Relaxed structures from a DFT study of an O vacancy in amorphous In-Zn oxide (In:Zn = 1:3)

They can include metastable forms and reference structures, such as a clean host or a free molecule. Learned potentials proposed many of the starting structures, and made any amorphous part.

A periodic cell (In18O80Zn54, charge +2), relaxed in r2SCAN:
152
Lattice="12.4634 0 0 0 12.4634 0 0 0 12.4634" pbc="T T T"
O 10.623 3.527 0.069
O 10.378 7.054 0.088
Zn 7.42 10.928 0.066
Zn 7.503 7.707 0.448
O 3.237 3.709 0.546
Zn 11.424 5.241 0.575
Zn 4.38 2.065 0.734
Zn 7.044 4.582 0.836
O 6.077 11.973 0.913
Zn 3.953 5.466 1.03
In 10.428 9.138 1.035
Zn 2.673 8.258 1.087
O 0.664 1.848 1.182
O 0.034 8.558 1.162
O 4.732 8.789 1.225
Zn 0.663 10.538 1.241
Zn 9.936 12.147 1.213
Zn 9.145 2.861 1.266
In 4.293 11.006 1.396
O 8.819 10.414 1.454
O 3.277 0.58 1.562
O 5.845 2.739 1.717
Zn 1.88 3.374 1.721
O 2.426 6.497 1.752
Zn 6.74 1.03 1.906
O 2.394 10.047 1.872
O 8.779 1.08 1.979
O 5.639 5.679 1.956
O 11.438 11.084 1.989
O 8.49 4.423 2.162
O 7.772 7.61 2.302
O 11.404 5.671 2.501
In 9.29 6.171 2.814
In 5.62 7.666 2.876
O 10.238 8.204 3.034
Zn 0.271 1.43 3.063
Zn 5.452 4.066 3.065
In 12.311 7.675 3.068
O 1.242 3.175 3.486
In 8.465 9.427 3.474
Zn 3.064 0.568 3.588
Zn 2.766 6.377 3.639
O 6.361 9.585 3.621
O 4.07 11.341 3.612
Zn 0.011 4.641 3.781
O 6.688 0.647 3.911
O 11.035 0.965 3.946
In 2.503 9.993 4.023
In 8.814 0.695 4.069
O 3.789 4.78 4.063
O 0.379 9.503 4.099
In 11.534 11.296 4.086
O 1.202 0.013 4.155
O 0.874 6.378 4.33
O 3.496 8.102 4.291
Zn 5.857 11.389 4.322
O 9.329 11.151 4.545
O 6.211 3.737 4.831
Zn 2.703 3.386 4.886
O 8.898 5.6 4.866
O 6.074 6.941 4.853
Zn 5.712 1.857 5.106
O 3.648 1.663 5.156
Zn 8.029 3.862 5.379
O 11.58 3.956 5.385
Zn 5.123 5.352 5.397
Zn 6.14 8.907 5.511
O 8.964 2.139 5.585
Zn 10.908 2.107 5.55
O 8.319 8.751 5.578
Zn 10.468 5.338 5.885
Zn 7.812 6.889 5.855
Zn 0.837 0.341 6.06
Zn 0.369 9.591 6.134
O 6.389 10.909 6.118
Zn 1.065 6.398 6.224
O 2.321 9.983 6.196
O 11.92 11.315 6.202
O 1.813 4.442 6.295
Zn 3.319 8.254 6.296
In 8.415 10.562 6.674
O 12.379 7.919 6.88
O 5.883 1.63 7.036
O 12.107 1.669 7.036
Zn 0.27 3.492 6.997
O 5.018 8.64 7.108
O 4.752 5.197 7.319
In 3.888 1.036 7.402
O 7.828 3.764 7.452
Zn 8.479 1.876 7.628
O 10.318 6.008 7.591
O 2.437 6.943 7.565
O 1.88 0.381 7.705
O 7.359 6.673 7.722
O 8.861 12.406 7.69
Zn 5.479 10.442 7.805
Zn 10.844 11.78 7.76
Zn 5.33 6.918 7.942
In 5.801 3.481 8.034
Zn 2.417 10.932 7.961
In 2.752 4.816 8.134
In 10.653 7.988 8.104
O 10.047 9.953 8.126
O 3.688 2.85 8.43
Zn 8.588 5.299 8.373
O 4.191 11.656 8.517
Zn 1.204 8.055 8.604
O 7.292 10.119 8.642
O 0.464 4.322 8.733
Zn 0.459 1.169 8.937
Zn 7.294 8.176 9.036
Zn 11.469 5.42 9.226
O 1.522 9.822 9.19
Zn 7.49 12.083 9.198
O 11.472 12.398 9.459
O 12.093 7.31 9.571
O 8.821 2.065 9.659
O 9.123 7.861 9.717
O 5.647 7.479 9.798
O 6.168 0.719 9.948
O 9.709 5.046 9.98
O 5.773 3.853 10.136
O 2.785 4.723 10.229
In 9.239 9.857 10.201
Zn 9.81 0.644 10.437
Zn 3.892 3.079 10.442
Zn 4.648 12.18 10.496
Zn 0.978 3.949 10.634
O 0.765 2 10.765
Zn 6.936 2.207 10.774
Zn 5.777 5.7 10.796
Zn 2.272 10.014 10.928
O 8.517 11.615 10.913
Zn 9.321 3.479 10.969
Zn 9.142 6.489 11.145
Zn 11.879 11.415 11.101
O 3.773 1.358 11.366
Zn 2.451 6.233 11.417
O 11.003 9.668 11.449
In 5.063 8.571 11.542
O 4.109 10.526 11.489
In 12.306 7.707 11.615
O 1.964 8.157 11.618
O 7.152 9.148 11.724
O 0.459 5.526 11.774
O 7.391 6.051 11.932
O 4.344 6.535 11.872
O 1.172 11.377 11.951
O 10.809 0.381 12.103
Zn 11.778 2.041 12.232
O 7.83 3.075 12.189
In 1.951 0.836 12.283

A periodic cell (In18O80Zn54, charge +2), relaxed in HSE06:
152
Lattice="12.4634 0 0 0 12.4634 0 0 0 12.4634" pbc="T T T"
O 10.626 3.519 0.068
O 10.382 7.068 0.078
Zn 7.419 10.895 0.071
Zn 7.495 7.697 0.455
O 3.252 3.709 0.552
Zn 11.407 5.243 0.578
Zn 4.369 2.057 0.746
Zn 7.072 4.596 0.833
O 6.081 11.932 0.946
Zn 3.97 5.47 1.032
In 10.439 9.132 1.04
Zn 2.688 8.24 1.086
O 0.68 1.849 1.175
O 0.025 8.547 1.175
O 4.739 8.771 1.237
Zn 9.943 12.142 1.223
Zn 9.135 2.854 1.262
Zn 0.672 10.524 1.25
O 8.838 10.392 1.449
In 4.289 10.989 1.399
O 3.275 0.557 1.556
O 5.839 2.705 1.733
Zn 1.872 3.386 1.705
O 2.435 6.481 1.747
Zn 6.741 1.004 1.923
O 2.403 10.028 1.878
O 8.784 1.074 1.996
O 5.656 5.679 1.957
O 11.448 11.086 1.999
O 8.511 4.434 2.155
O 7.789 7.605 2.305
O 11.391 5.684 2.506
In 9.288 6.171 2.829
In 5.651 7.659 2.871
O 10.235 8.204 3.038
Zn 0.272 1.448 3.062
Zn 5.464 4.057 3.057
In 12.294 7.687 3.078
O 1.233 3.198 3.473
In 8.479 9.431 3.477
Zn 3.058 0.538 3.598
Zn 2.758 6.375 3.634
O 6.382 9.575 3.608
O 4.063 11.316 3.612
Zn 0.004 4.657 3.79
O 6.7 0.64 3.931
O 11.033 0.974 3.945
In 2.513 9.958 4.02
In 8.818 0.692 4.077
O 3.793 4.781 4.056
O 0.382 9.512 4.088
In 11.54 11.314 4.083
O 1.188 0.037 4.153
O 0.859 6.398 4.33
O 3.484 8.088 4.306
Zn 5.864 11.378 4.299
O 9.336 11.156 4.529
O 6.207 3.734 4.831
O 6.077 6.947 4.846
Zn 2.7 3.392 4.875
O 8.887 5.602 4.871
Zn 5.707 1.855 5.113
O 3.643 1.661 5.156
Zn 8.019 3.853 5.388
O 11.572 3.977 5.396
Zn 5.124 5.353 5.385
Zn 10.908 2.124 5.54
Zn 6.139 8.91 5.5
O 8.965 2.135 5.586
O 8.327 8.767 5.574
Zn 10.451 5.353 5.887
Zn 7.812 6.908 5.857
Zn 0.824 0.343 6.063
Zn 0.367 9.595 6.116
O 6.39 10.902 6.099
Zn 1.061 6.403 6.225
O 2.316 9.986 6.184
O 11.912 11.317 6.19
O 1.813 4.44 6.301
Zn 3.311 8.26 6.309
In 8.396 10.56 6.68
O 12.372 7.931 6.884
O 5.86 1.648 7.048
O 12.101 1.679 7.034
Zn 0.263 3.501 7.002
O 5.015 8.641 7.096
O 4.753 5.208 7.315
In 3.875 1.054 7.398
O 7.817 3.765 7.46
Zn 8.477 1.872 7.637
O 10.311 6.029 7.591
O 2.425 6.939 7.566
O 1.881 0.389 7.699
O 7.368 6.697 7.729
O 8.855 12.394 7.686
Zn 5.471 10.446 7.782
Zn 10.835 11.777 7.751
Zn 5.35 6.929 7.939
In 5.79 3.495 8.023
Zn 2.426 10.942 7.951
In 2.757 4.824 8.123
In 10.657 7.991 8.104
O 10.046 9.944 8.121
O 3.682 2.863 8.417
Zn 8.582 5.306 8.367
O 4.197 11.678 8.496
Zn 1.194 8.063 8.605
O 7.282 10.122 8.621
O 0.445 4.335 8.732
Zn 0.451 1.16 8.936
Zn 7.293 8.198 9.068
Zn 11.458 5.44 9.228
O 1.556 9.821 9.184
Zn 7.489 12.05 9.216
O 11.47 12.38 9.457
O 12.081 7.329 9.579
O 8.831 2.06 9.665
O 9.128 7.887 9.723
O 5.639 7.485 9.801
O 6.188 0.69 9.987
O 9.7 5.051 9.978
O 5.769 3.855 10.117
O 2.776 4.727 10.209
In 9.31 9.863 10.191
Zn 9.807 0.625 10.433
Zn 3.888 3.08 10.428
Zn 4.638 12.181 10.489
Zn 0.977 3.95 10.613
O 0.766 1.997 10.766
Zn 6.943 2.218 10.756
Zn 5.776 5.709 10.791
Zn 2.267 10.006 10.937
O 8.538 11.576 10.909
Zn 9.323 3.483 10.971
Zn 9.147 6.5 11.135
Zn 11.889 11.433 11.122
O 3.759 1.359 11.36
Zn 2.443 6.224 11.419
In 5.057 8.565 11.547
O 11.027 9.671 11.463
O 4.11 10.506 11.489
In 12.306 7.699 11.624
O 1.946 8.151 11.625
O 7.118 9.127 11.738
O 0.447 5.526 11.77
O 7.396 6.055 11.921
O 4.336 6.54 11.867
O 1.18 11.385 11.964
O 10.802 0.387 12.105
Zn 11.786 2.036 12.236
O 7.828 3.081 12.186
In 1.958 0.835 12.287

A periodic cell (In18O80Zn54, charge +2), relaxed in r2SCAN:
152
Lattice="12.4634 0 0 0 12.4634 0 0 0 12.4634" pbc="T T T"
O 10.636 3.556 0.065
O 10.371 7.083 0.097
Zn 7.461 10.891 0.065
Zn 7.649 7.696 0.386
O 3.259 3.728 0.608
Zn 11.44 5.261 0.594
Zn 4.407 2.085 0.758
Zn 7.103 4.587 0.845
O 6.129 11.923 0.967
Zn 3.942 5.488 1.118
In 10.479 9.136 1.07
O 0.676 1.86 1.222
Zn 2.674 8.286 1.15
O 0.081 8.551 1.196
Zn 9.951 12.132 1.225
Zn 9.174 2.845 1.266
O 4.753 8.792 1.296
Zn 0.693 10.551 1.275
In 4.306 11.017 1.43
O 8.857 10.391 1.479
O 3.309 0.593 1.601
O 5.866 2.71 1.769
Zn 1.902 3.372 1.77
Zn 6.764 1.007 1.926
O 2.503 6.568 1.914
O 2.413 10.072 1.95
O 8.801 1.072 1.997
O 5.7 5.635 1.958
O 11.464 11.091 2.019
O 8.54 4.404 2.183
O 7.888 7.597 2.257
O 11.464 5.68 2.527
In 9.356 6.144 2.833
In 5.8 7.616 2.775
Zn 0.309 1.426 3.107
Zn 5.46 4.047 3.095
In 12.377 7.686 3.105
O 10.297 8.198 3.074
O 1.279 3.168 3.536
In 8.572 9.398 3.536
Zn 3.124 0.588 3.624
O 6.487 9.5 3.68
O 4.131 11.344 3.657
Zn 0.089 4.668 3.819
Zn 2.869 6.513 3.797
O 6.716 0.638 3.954
O 11.059 0.969 3.976
In 8.839 0.712 4.088
O 3.816 4.83 4.1
O 0.391 9.526 4.144
In 2.495 10.08 4.116
In 11.538 11.305 4.11
O 1.257 0.008 4.195
Zn 5.953 11.352 4.294
O 0.932 6.407 4.385
O 3.54 8.238 4.551
O 9.309 11.147 4.567
O 6.095 6.974 4.837
Zn 2.736 3.427 4.931
O 6.2 3.738 4.869
O 8.83 5.648 4.872
Zn 5.735 1.848 5.147
O 3.675 1.688 5.195
Zn 8.018 3.89 5.398
O 11.598 3.967 5.386
Zn 5.155 5.373 5.432
Zn 5.589 8.855 5.39
Zn 10.909 2.124 5.575
O 8.965 2.171 5.592
Zn 10.404 5.288 5.835
Zn 7.78 7.04 5.866
O 8.905 8.639 5.893
Zn 0.846 0.358 6.098
O 6.342 10.722 6.079
Zn 0.306 9.641 6.182
O 11.893 11.379 6.215
O 1.802 4.457 6.327
Zn 0.971 6.412 6.287
O 2.239 10.088 6.289
Zn 3.097 8.323 6.552
In 8.356 10.537 6.708
O 12.271 7.959 6.87
Zn 0.254 3.517 7.035
O 5.902 1.639 7.086
O 12.096 1.691 7.065
O 4.876 8.64 7.207
O 4.721 5.247 7.342
In 3.891 1.06 7.436
O 7.795 3.782 7.465
O 10.28 5.99 7.537
Zn 8.396 1.874 7.644
O 7.343 6.739 7.743
O 2.261 6.96 7.687
In 10.309 8.049 7.678
O 8.803 12.417 7.67
O 1.874 0.441 7.753
Zn 5.445 10.433 7.822
Zn 10.796 11.879 7.756
Zn 5.35 6.944 7.993
In 5.775 3.522 8.051
Zn 2.374 11 8.064
In 2.718 4.855 8.169
O 10.092 10.044 8.16
O 3.688 2.883 8.445
Zn 8.548 5.328 8.368
O 4.186 11.681 8.548
Zn 0.961 8.136 8.648
O 7.244 10.135 8.629
O 0.426 4.378 8.759
Zn 0.446 1.216 8.974
Zn 11.44 5.558 9.16
Zn 7.258 8.244 9.176
O 1.48 9.86 9.258
Zn 7.511 12.022 9.261
O 11.462 12.436 9.479
O 11.939 7.388 9.61
O 8.803 2.061 9.679
O 9.112 7.899 9.656
O 9.7 5.047 9.942
O 5.622 7.472 9.86
O 6.208 0.668 10.032
O 5.774 3.853 10.162
In 9.478 9.846 10.188
O 2.775 4.728 10.258
Zn 9.797 0.654 10.476
Zn 3.886 3.096 10.463
Zn 4.659 12.174 10.538
Zn 0.934 4.003 10.649
O 0.776 2.038 10.798
Zn 6.946 2.211 10.784
Zn 5.803 5.695 10.848
O 8.594 11.537 10.923
Zn 9.32 3.506 10.964
Zn 2.287 10.018 10.97
Zn 9.211 6.522 11.076
Zn 11.938 11.48 11.119
O 3.792 1.38 11.397
Zn 2.492 6.248 11.43
O 11.121 9.705 11.52
O 4.116 10.53 11.546
In 12.34 7.718 11.621
In 5.054 8.556 11.615
O 2.015 8.166 11.675
O 7.124 9.126 11.74
O 0.501 5.562 11.834
O 7.461 6.032 11.913
O 4.369 6.513 11.947
O 1.209 11.408 11.998
O 10.821 0.407 12.131
O 7.848 3.072 12.207
In 1.974 0.87 12.321
Zn 11.793 2.065 12.264

A periodic cell (In18O80Zn54, charge +2), relaxed in HSE06:
152
Lattice="12.4634 0 0 0 12.4634 0 0 0 12.4634" pbc="T T T"
Zn 7.46 10.868 0.04
O 10.635 3.547 0.07
O 10.379 7.099 0.092
Zn 7.647 7.693 0.375
O 3.277 3.726 0.613
Zn 11.422 5.255 0.611
Zn 4.395 2.078 0.771
Zn 7.141 4.62 0.832
O 6.139 11.872 1.004
Zn 3.969 5.484 1.123
In 10.5 9.131 1.065
O 0.693 1.864 1.212
Zn 2.692 8.265 1.165
O 0.081 8.535 1.223
Zn 9.962 12.133 1.234
Zn 9.156 2.84 1.262
O 4.76 8.77 1.308
Zn 0.706 10.539 1.283
O 8.879 10.373 1.449
In 4.304 10.998 1.429
O 3.309 0.565 1.591
Zn 1.886 3.397 1.746
O 5.854 2.662 1.798
Zn 6.763 0.973 1.946
O 2.52 6.544 1.913
O 8.805 1.065 2.014
O 5.725 5.633 1.96
O 2.422 10.052 1.961
O 11.472 11.088 2.026
O 8.562 4.423 2.173
O 7.897 7.596 2.245
O 11.44 5.702 2.545
In 5.825 7.61 2.769
In 9.344 6.154 2.851
Zn 0.31 1.45 3.104
Zn 5.483 4.038 3.087
In 12.344 7.704 3.131
O 10.28 8.214 3.076
O 1.266 3.2 3.517
In 8.568 9.435 3.478
Zn 3.116 0.56 3.629
O 6.504 9.491 3.663
O 4.12 11.319 3.658
Zn 0.075 4.687 3.834
Zn 2.851 6.502 3.796
O 6.728 0.626 3.98
O 11.055 0.976 3.971
In 8.841 0.711 4.097
O 3.821 4.83 4.095
O 0.389 9.538 4.14
In 2.5 10.047 4.115
In 11.544 11.324 4.104
O 1.241 0.034 4.188
Zn 5.952 11.341 4.276
O 0.908 6.434 4.393
O 9.31 11.147 4.537
O 3.526 8.225 4.56
O 6.093 6.981 4.826
Zn 2.729 3.434 4.916
O 6.195 3.735 4.873
O 8.819 5.646 4.875
O 3.666 1.686 5.193
Zn 5.727 1.845 5.155
Zn 8.005 3.878 5.41
O 11.587 3.984 5.398
Zn 5.151 5.374 5.423
Zn 5.572 8.851 5.376
Zn 10.91 2.137 5.565
O 8.967 2.165 5.593
Zn 10.383 5.29 5.847
Zn 7.77 7.045 5.867
O 8.899 8.647 5.923
Zn 0.832 0.363 6.097
O 6.335 10.704 6.056
Zn 0.299 9.651 6.175
O 11.881 11.387 6.198
O 1.8 4.457 6.33
Zn 0.949 6.424 6.296
O 2.23 10.088 6.277
Zn 3.088 8.327 6.565
In 8.327 10.536 6.71
O 12.245 7.979 6.886
Zn 0.248 3.525 7.042
O 5.875 1.656 7.1
O 12.089 1.7 7.063
O 4.865 8.64 7.197
O 4.722 5.262 7.341
In 3.872 1.082 7.428
O 7.784 3.781 7.473
O 10.274 6.015 7.537
In 10.258 8.065 7.612
O 1.873 0.447 7.744
Zn 8.394 1.869 7.658
O 2.238 6.961 7.683
Zn 10.784 11.881 7.745
O 8.794 12.405 7.66
O 7.355 6.759 7.753
Zn 5.427 10.436 7.797
In 5.762 3.538 8.038
Zn 5.374 6.961 7.993
O 10.099 10.042 8.146
Zn 2.384 11.01 8.051
In 2.718 4.87 8.155
O 3.68 2.9 8.429
Zn 8.544 5.333 8.366
O 4.19 11.709 8.528
O 7.217 10.136 8.599
Zn 0.938 8.146 8.658
O 0.408 4.395 8.756
Zn 0.437 1.207 8.972
Zn 11.431 5.591 9.154
Zn 7.262 8.278 9.227
O 1.523 9.854 9.25
Zn 7.521 11.973 9.283
O 11.462 12.415 9.479
O 8.814 2.053 9.689
O 11.969 7.383 9.667
O 9.126 7.927 9.652
O 9.698 5.049 9.938
O 5.617 7.48 9.863
O 6.248 0.616 10.104
O 5.773 3.851 10.141
O 2.767 4.735 10.235
In 9.603 9.837 10.172
Zn 3.881 3.101 10.446
Zn 9.794 0.628 10.47
Zn 4.649 12.174 10.529
Zn 0.931 4.009 10.63
O 0.777 2.036 10.797
Zn 6.952 2.217 10.766
Zn 5.811 5.703 10.835
O 8.64 11.475 10.907
Zn 9.322 3.51 10.966
Zn 2.28 10.007 10.981
Zn 9.233 6.538 11.056
Zn 11.954 11.511 11.149
O 3.781 1.383 11.388
Zn 2.497 6.234 11.437
O 11.176 9.71 11.544
In 5.036 8.545 11.621
O 4.115 10.511 11.552
In 12.367 7.688 11.661
O 2.02 8.157 11.697
O 7.081 9.109 11.741
O 0.508 5.541 11.87
O 7.477 6.042 11.887
O 4.373 6.507 11.944
O 1.224 11.42 12.014
O 10.816 0.417 12.134
O 7.842 3.084 12.205
In 1.984 0.874 12.322
Zn 11.803 2.067 12.264

A periodic cell (In18O80Zn54, charge +2), relaxed in r2SCAN:
152
Lattice="12.4634 0 0 0 12.4634 0 0 0 12.4634" pbc="T T T"
O 0.467 4.846 0.021
In 0.844 6.936 0.012
Zn 7.684 11.104 0.104
O 10.497 3.385 0.285
Zn 7.14 4.711 0.429
O 9.98 6.934 0.4
Zn 7.868 7.633 0.43
O 3.246 3.553 0.562
Zn 11.079 5.16 0.763
Zn 4.408 1.998 0.919
In 10.577 9.046 0.878
O 5.08 8.769 0.986
O 0.683 1.715 1.12
Zn 3.192 8.274 1.1
Zn 0.815 10.398 1.21
O 6.307 11.749 1.224
Zn 1.429 3.592 1.265
O 0.099 8.391 1.348
Zn 10.12 12.207 1.349
Zn 8.972 2.74 1.382
O 9.041 10.498 1.43
In 4.419 10.989 1.365
O 3.314 0.403 1.496
Zn 3.834 5.013 1.636
O 2.504 6.529 1.557
O 5.68 5.584 1.68
O 2.565 9.979 1.873
O 11.661 11.09 2.005
O 5.807 2.403 2.105
O 8.28 4.472 2.109
Zn 6.866 0.812 2.201
O 8.868 1.023 2.248
O 7.698 7.658 2.333
O 11.297 5.741 2.664
In 5.649 7.527 2.681
Zn 6.408 4.098 2.841
In 9.236 6.227 2.81
Zn 0.305 1.488 3.028
O 10.108 8.335 2.952
O 1.091 3.345 3.205
In 8.404 9.607 3.197
Zn 3.046 0.478 3.453
In 12.04 7.794 3.518
Zn 2.688 6.617 3.596
O 4.177 11.306 3.707
O 3.695 4.964 3.781
Zn 0.052 4.804 3.875
O 3.829 8.204 3.865
O 11.111 0.982 4.052
In 2.602 9.972 4.08
In 11.655 11.323 4.082
O 1.217 0.084 4.179
O 6.806 0.506 4.218
O 6.546 9.498 4.156
O 0.514 9.567 4.283
Zn 2.609 3.504 4.441
O 1.002 6.499 4.438
In 8.918 0.695 4.461
O 9.337 10.989 4.554
Zn 5.876 11.306 4.636
O 3.595 1.812 4.733
O 6.251 3.785 4.724
O 6.002 6.774 4.74
Zn 5.588 1.944 4.774
O 8.803 5.698 4.876
Zn 4.967 5.171 5.272
Zn 5.21 8.509 5.3
Zn 11.012 2.37 5.468
O 9.108 2.496 5.495
O 11.688 4.2 5.527
Zn 7.696 7.129 5.506
Zn 7.96 4.005 5.557
O 11.248 7.476 5.57
Zn 10.502 5.674 5.83
Zn 0.681 0.463 6.056
O 11.896 11.393 6.206
Zn 0.565 7.006 6.344
Zn 0.48 9.799 6.348
O 2.457 9.995 6.279
O 2.114 3.583 6.379
In 8.428 10.65 6.532
O 6.405 11.158 6.594
O 8.326 8.447 6.674
O 5.383 1.801 6.773
O 9.072 0.209 6.866
In 3.257 1.835 6.931
O 12.016 1.756 7.105
Zn 0.254 3.59 7.074
O 4.676 5.114 7.234
O 4.836 8.434 7.175
Zn 2.899 8.476 7.489
O 7.752 3.663 7.56
O 2.043 6.761 7.563
In 10.347 8.181 7.558
Zn 5.996 0.233 7.746
O 1.848 0.461 7.673
Zn 8.758 1.947 7.653
O 10.348 6.021 7.736
O 12.389 8.567 7.702
Zn 10.759 11.941 7.717
Zn 5.272 6.761 8.041
Zn 5.478 10.089 8.032
Zn 2.625 11.174 7.964
In 2.659 4.816 8.12
O 9.76 10.225 8.119
In 5.719 3.364 8.198
Zn 8.752 5.087 8.473
O 7.088 6.193 8.542
Zn 7.62 8.011 8.563
O 4.408 11.618 8.563
O 3.606 2.952 8.692
O 0.54 4.386 8.804
Zn 0.353 1.268 8.974
O 2.228 9.573 9.118
Zn 11.589 5.653 9.289
O 6.757 9.529 9.334
O 6.113 1.166 9.427
Zn 0.789 8.275 9.39
O 9.344 7.947 9.547
O 11.456 12.401 9.454
O 9.016 2.125 9.639
O 9.896 5.003 10.112
O 4.982 7.287 10.134
In 9.03 9.924 10.21
Zn 4.753 0.011 10.337
O 5.792 3.902 10.258
O 2.822 4.961 10.34
Zn 6.287 5.752 10.346
Zn 9.716 0.539 10.453
O 0.06 6.944 10.479
Zn 7.106 2.181 10.625
Zn 3.923 3.261 10.707
Zn 1.073 4.042 10.713
O 0.79 2.05 10.778
Zn 3.277 6.718 10.755
O 8.334 11.745 10.876
Zn 9.446 6.663 10.988
Zn 2.581 10.068 10.973
Zn 9.442 3.437 11.062
Zn 11.843 11.417 11.144
In 5.664 9.071 11.16
O 3.879 1.4 11.429
O 10.821 9.811 11.422
O 4.376 10.75 11.488
O 7.543 6.169 11.705
O 2.449 8.167 11.691
O 7.623 9.198 11.864
O 1.251 11.285 11.86
O 10.788 0.391 12.123
In 2.015 0.791 12.233
Zn 11.775 2.03 12.219
O 7.8 3.002 12.183

A periodic cell (In18O80Zn54, charge +2), relaxed in HSE06:
152
Lattice="12.4634 0 0 0 12.4634 0 0 0 12.4634" pbc="T T T"
O 0.465 4.867 0.022
In 0.844 6.945 0.011
Zn 7.678 11.074 0.113
O 10.501 3.383 0.273
Zn 7.152 4.717 0.441
O 9.966 6.943 0.398
Zn 7.858 7.629 0.444
O 3.244 3.558 0.596
Zn 11.076 5.154 0.769
Zn 4.39 2.001 0.934
In 10.572 9.025 0.875
O 5.085 8.76 1.01
O 0.694 1.72 1.12
Zn 3.199 8.275 1.097
Zn 0.814 10.393 1.221
O 6.295 11.739 1.219
Zn 1.426 3.601 1.265
O 0.086 8.384 1.345
Zn 10.123 12.191 1.347
Zn 8.967 2.739 1.363
O 9.047 10.473 1.434
In 4.417 10.98 1.372
O 3.318 0.39 1.501
Zn 3.842 5.023 1.646
O 2.507 6.533 1.552
O 5.686 5.59 1.701
O 2.57 9.977 1.88
O 11.668 11.1 2.025
O 5.829 2.405 2.073
O 8.287 4.474 2.114
Zn 6.862 0.802 2.196
O 8.868 1.018 2.239
O 7.705 7.653 2.349
O 11.273 5.745 2.665
In 5.661 7.527 2.688
Zn 6.413 4.085 2.843
In 9.23 6.223 2.816
Zn 0.299 1.508 3.031
O 10.107 8.332 2.952
O 1.078 3.362 3.208
In 8.421 9.605 3.205
Zn 3.048 0.454 3.472
In 12.028 7.808 3.522
Zn 2.678 6.611 3.585
O 4.169 11.284 3.727
O 3.685 4.966 3.793
Zn 0.03 4.814 3.877
O 3.831 8.194 3.868
O 11.104 0.986 4.054
In 2.61 9.943 4.08
In 11.68 11.348 4.082
O 1.206 0.111 4.18
O 6.809 0.508 4.214
O 6.568 9.5 4.158
O 0.521 9.574 4.268
In 8.919 0.69 4.436
Zn 2.605 3.496 4.435
O 0.986 6.516 4.418
O 9.323 10.999 4.558
Zn 5.89 11.303 4.633
O 3.6 1.81 4.74
O 6.251 3.785 4.729
O 6.01 6.785 4.74
Zn 5.595 1.943 4.792
O 8.804 5.697 4.875
Zn 4.973 5.182 5.262
Zn 5.211 8.508 5.296
Zn 10.994 2.369 5.484
O 9.094 2.472 5.482
Zn 7.968 3.993 5.546
O 11.674 4.203 5.531
Zn 7.708 7.135 5.498
O 11.249 7.486 5.565
Zn 10.502 5.689 5.83
Zn 0.678 0.466 6.067
O 11.897 11.395 6.196
Zn 0.57 7.005 6.333
Zn 0.474 9.801 6.335
O 2.447 9.988 6.273
O 2.116 3.587 6.381
In 8.431 10.666 6.533
O 6.417 11.163 6.601
O 8.337 8.46 6.663
O 5.378 1.807 6.79
O 9.078 0.206 6.886
In 3.258 1.85 6.923
O 12.02 1.767 7.109
Zn 0.258 3.593 7.068
O 4.674 5.125 7.23
O 4.826 8.436 7.172
O 2.053 6.755 7.543
In 10.346 8.19 7.547
Zn 2.89 8.482 7.501
O 7.756 3.666 7.556
O 1.867 0.473 7.657
Zn 8.754 1.941 7.666
O 10.345 6.044 7.732
O 12.382 8.563 7.689
Zn 10.758 11.926 7.719
Zn 5.969 0.232 7.766
Zn 5.27 6.771 8.042
Zn 5.489 10.084 8.024
Zn 2.634 11.178 7.951
In 2.654 4.82 8.114
O 9.751 10.215 8.115
In 5.718 3.399 8.162
Zn 8.75 5.103 8.464
O 7.086 6.212 8.534
Zn 7.641 8.027 8.552
O 4.406 11.598 8.572
O 3.614 2.969 8.663
O 0.54 4.4 8.797
Zn 0.347 1.264 8.981
O 2.207 9.583 9.122
Zn 11.586 5.663 9.288
O 6.748 9.518 9.337
Zn 0.756 8.298 9.391
O 6.115 1.125 9.461
O 9.353 7.957 9.546
O 11.46 12.39 9.454
O 9.02 2.117 9.65
O 9.89 5.012 10.104
O 4.983 7.283 10.146
O 5.801 3.9 10.213
In 9.045 9.913 10.22
O 2.83 4.948 10.328
Zn 6.299 5.753 10.336
Zn 4.757 12.455 10.355
Zn 9.712 0.524 10.457
O 0.061 6.954 10.486
Zn 7.108 2.198 10.603
Zn 3.938 3.232 10.659
Zn 1.079 4.045 10.709
O 0.793 2.053 10.781
Zn 3.284 6.703 10.761
O 8.355 11.713 10.889
Zn 9.43 6.664 10.986
Zn 2.578 10.06 10.979
Zn 9.441 3.447 11.057
In 5.67 9.064 11.148
Zn 11.844 11.42 11.155
O 3.856 1.395 11.428
O 10.825 9.808 11.436
O 4.38 10.717 11.496
O 7.532 6.169 11.71
O 2.447 8.151 11.692
O 7.611 9.181 11.86
O 1.257 11.294 11.871
O 10.79 0.39 12.125
In 2.016 0.791 12.246
Zn 11.781 2.022 12.226
O 7.8 3.019 12.17
